Relaxed point defects in NdAlO3 (I4/mcm)

Each is one defect in a periodic cell, named by the atoms that it adds and removes. Nearby atoms may have rearranged, and its site needn't be the most stable one. Unless it was free, the lattice is the bulk crystal's, which may come from another functional.

One interstitial Li atom (Al16LiNd16O48, charge +1), loosely relaxed in r2SCAN:
81
Lattice="-10.5851 0 0 0 -10.5851 0 -5.2926 -5.2926 7.5588" pbc="T T T"
Al -7.925 -7.943 0.004
Al -2.632 -7.897 0.012
Al -5.356 -5.304 0.03
Al -0.045 -5.311 0.013
Al -2.639 -2.586 0.03
Al -10.585 -0.016 0.004
O -6.76 -9.431 0.067
O -9.097 -1.183 0.063
O -9.396 -9.132 0.205
O -4.101 -9.07 0.173
O -3.805 -6.423 0.185
O -1.518 -4.136 0.19
O -9.457 -3.841 0.174
O -4.225 -3.717 0.239
Nd -7.879 -10.649 1.805
Nd -2.658 -10.536 1.834
Nd -7.99 -5.284 1.834
O -10.783 -10.719 1.891
O -5.307 -10.745 1.868
Nd -10.546 -7.981 1.939
Nd -5.308 -7.901 1.856
O -2.422 -7.878 1.935
O -7.811 -7.743 1.892
O -10.647 -5.523 1.935
O -5.549 -5.403 1.912
Nd -10.627 -2.634 1.855
O -7.785 -2.632 1.868
O -2.543 -2.39 1.912
Nd -5.293 -2.649 2.002
Nd -2.523 -5.419 2.195
O -9.073 -9.455 3.527
O -3.785 -9.435 3.635
O -9.092 -4.157 3.635
O -3.832 -4.111 3.592
O -9.379 -12.07 3.716
Al -5.233 -10.589 3.74
O -6.458 -9.148 3.713
O -4.101 -6.774 3.711
O -11.753 -3.84 3.707
Al -7.938 -2.71 3.739
Al -13.221 -13.223 3.796
O -6.71 -11.818 3.759
Al -10.587 -10.604 3.781
Al -13.207 -7.988 3.823
Al -7.924 -7.941 3.781
Al -10.539 -5.32 3.823
Al -5.305 -5.307 3.796
O -4.113 -12.073 3.885
O -11.706 -9.118 3.876
O -9.409 -6.822 3.88
O -6.454 -3.831 3.882
O -12.019 -11.785 4.043
O -12.044 -6.484 4.024
O -6.742 -6.509 4.044
Nd -7.855 -10.673 5.284
Nd -10.583 -13.222 5.626
Nd -5.306 -7.946 5.626
O -13.333 -13.448 5.684
O -8.091 -13.255 5.653
Nd -5.244 -13.283 5.727
Nd -13.293 -10.585 5.658
O -10.299 -10.491 5.696
O -5.273 -10.434 5.654
O -8.035 -8.232 5.697
O -13.423 -8.053 5.679
Nd -10.539 -7.988 5.731
Nd -7.943 -5.234 5.658
O -5.082 -5.192 5.685
O -10.477 -5.102 5.679
Nd -13.207 -5.32 5.766
O -11.738 -12.088 7.36
O -6.457 -12.07 7.396
O -11.751 -6.776 7.396
O -6.44 -6.789 7.359
O -6.768 -14.711 7.491
O -14.401 -11.76 7.489
Li -8.348 -10.177 7.452
O -12.115 -9.472 7.46
O -9.055 -6.411 7.457
Al -13.241 -7.977 7.551
Al -10.55 -5.286 7.551

One interstitial Li atom (Al16LiNd16O48, charge -1), relaxed in r2SCAN:
81
Lattice="-10.5851 0 0 0 -10.5851 0 -5.2926 -5.2926 7.5588" pbc="T T T"
O -4.175 -9.029 0.004
O -1.096 -6.843 0.029
O -3.736 -6.408 0.016
Al -5.285 -5.275 0.019
O -1.531 -4.203 0.014
O -6.839 -4.149 0.011
O -9.495 -3.764 0.004
Al -2.664 -2.654 0.02
O -3.79 -1.1 0.009
O -4.225 -3.714 0.064
O -10.604 -10.607 1.887
Nd -2.638 -10.601 1.887
Nd -8 -10.522 1.854
O -5.331 -10.526 1.872
Nd -10.519 -8.004 1.92
O -2.604 -8.002 1.902
O -7.917 -7.921 1.887
Nd -5.299 -7.929 1.886
Nd -2.33 -5.607 1.898
O -10.523 -5.334 1.901
Nd -7.925 -5.303 1.887
O -5.303 -5.306 1.887
Li -3.967 -3.971 1.887
Nd -10.598 -2.642 1.886
O -7.998 -2.609 1.872
O -2.632 -2.636 1.887
Nd -5.603 -2.334 1.876
O -6.84 -11.685 3.745
O -3.71 -4.229 3.711
Al -7.965 -13.23 3.797
O -9.481 -12.121 3.804
O -4.199 -12.12 3.76
O -12.108 -11.725 3.791
Al -10.585 -10.6 3.799
Al -5.294 -10.559 3.797
O -9.064 -9.46 3.784
O -3.761 -9.499 3.77
O -11.703 -9.096 3.815
O -6.404 -9.043 3.806
Al -13.231 -8 3.812
Al -7.924 -7.939 3.798
O -9.428 -6.821 3.815
O -4.145 -6.843 3.763
O -6.799 -6.417 3.79
Al -10.524 -5.293 3.812
Al -5.271 -5.289 3.755
O -9.026 -4.179 3.77
O -11.681 -3.794 3.764
O -6.405 -3.74 3.759
Al -2.65 -2.667 3.755
O -12.03 -6.495 3.883
O -13.25 -13.246 5.641
O -5.278 -5.274 5.641
Nd -10.604 -13.224 5.671
O -7.923 -13.219 5.666
Nd -5.292 -13.232 5.66
Nd -13.209 -10.596 5.663
O -10.562 -10.575 5.692
Nd -7.937 -10.589 5.674
O -5.306 -10.601 5.666
O -13.285 -7.996 5.667
O -7.949 -7.962 5.692
Nd -10.588 -7.936 5.679
Nd -5.299 -7.919 5.671
Nd -13.225 -5.3 5.655
Nd -7.928 -5.315 5.663
O -10.528 -5.24 5.666
O -11.783 -6.741 7.45
Al -10.582 -15.821 7.521
O -6.824 -14.777 7.528
O -12.11 -14.724 7.517
O -14.749 -14.36 7.549
Al -7.934 -13.261 7.535
Al -13.228 -13.22 7.534
O -11.705 -12.095 7.542
O -14.332 -11.7 7.527
Al -15.849 -10.59 7.536
Al -13.289 -7.942 7.521
O -6.429 -6.818 7.542
O -14.384 -6.414 7.519
Al -5.303 -5.296 7.534

One interstitial Li atom (Al16LiNd16O48, atomic moments summing to 0.7 μB), loosely relaxed in r2SCAN:
81
Lattice="-10.5851 0 0 0 -10.5851 0 -5.2926 -5.2926 7.5588" pbc="T T T"
O -9.462 -9.061 0.016
O -4.175 -9.031 0.012
O -1.094 -6.846 0.026
O -3.737 -6.407 0.022
Al -5.286 -5.277 0.012
O -6.836 -4.151 0.009
O -1.531 -4.202 0.019
O -9.494 -3.764 0.012
Al -2.662 -2.652 0.013
O -3.788 -1.103 0.008
O -4.223 -3.715 0.085
Nd -7.998 -10.525 1.846
O -10.611 -10.612 1.887
Nd -2.64 -10.605 1.886
O -5.337 -10.542 1.873
Nd -10.519 -8 1.93
O -2.599 -7.988 1.901
O -7.908 -7.915 1.887
Nd -5.298 -7.927 1.889
Nd -2.329 -5.608 1.889
O -10.54 -5.338 1.901
Nd -7.924 -5.304 1.886
O -5.313 -5.316 1.887
Li -3.967 -3.971 1.887
Nd -10.599 -2.642 1.889
O -7.982 -2.606 1.873
O -2.621 -2.626 1.887
Nd -5.603 -2.331 1.887
O -6.842 -11.682 3.748
O -3.712 -4.227 3.689
Al -7.964 -13.229 3.794
O -9.48 -12.123 3.801
O -4.198 -12.121 3.754
O -12.109 -11.723 3.807
Al -10.582 -10.599 3.795
Al -5.295 -10.561 3.794
O -9.058 -9.466 3.757
O -3.76 -9.497 3.761
O -11.704 -9.096 3.809
O -6.401 -9.045 3.804
Al -13.231 -7.995 3.808
Al -7.924 -7.941 3.795
O -9.428 -6.82 3.81
O -4.147 -6.84 3.763
O -6.801 -6.415 3.807
Al -10.529 -5.294 3.808
Al -5.273 -5.29 3.762
O -9.028 -4.179 3.761
O -11.684 -3.792 3.767
O -6.404 -3.741 3.753
Al -2.648 -2.665 3.762
O -12.036 -6.488 3.875
O -13.264 -13.259 5.646
O -5.265 -5.258 5.646
Nd -10.6 -13.225 5.665
O -7.927 -13.223 5.666
Nd -5.289 -13.235 5.66
Nd -13.211 -10.593 5.666
O -10.548 -10.561 5.688
Nd -7.941 -10.588 5.671
O -5.302 -10.598 5.666
O -13.287 -7.998 5.667
O -7.961 -7.976 5.687
Nd -10.587 -7.937 5.672
Nd -5.295 -7.919 5.666
Nd -13.228 -5.301 5.66
Nd -7.931 -5.314 5.666
O -10.527 -5.239 5.666
Al -10.583 -15.826 7.524
O -6.826 -14.776 7.531
O -12.109 -14.724 7.522
Al -7.934 -13.26 7.538
Al -13.23 -13.221 7.538
O -11.703 -12.098 7.526
O -14.333 -11.698 7.529
Al -15.85 -10.591 7.538
Al -13.284 -7.942 7.525
O -6.426 -6.82 7.527
O -11.777 -6.748 7.459
O -14.385 -6.415 7.526
Al -5.303 -5.293 7.538
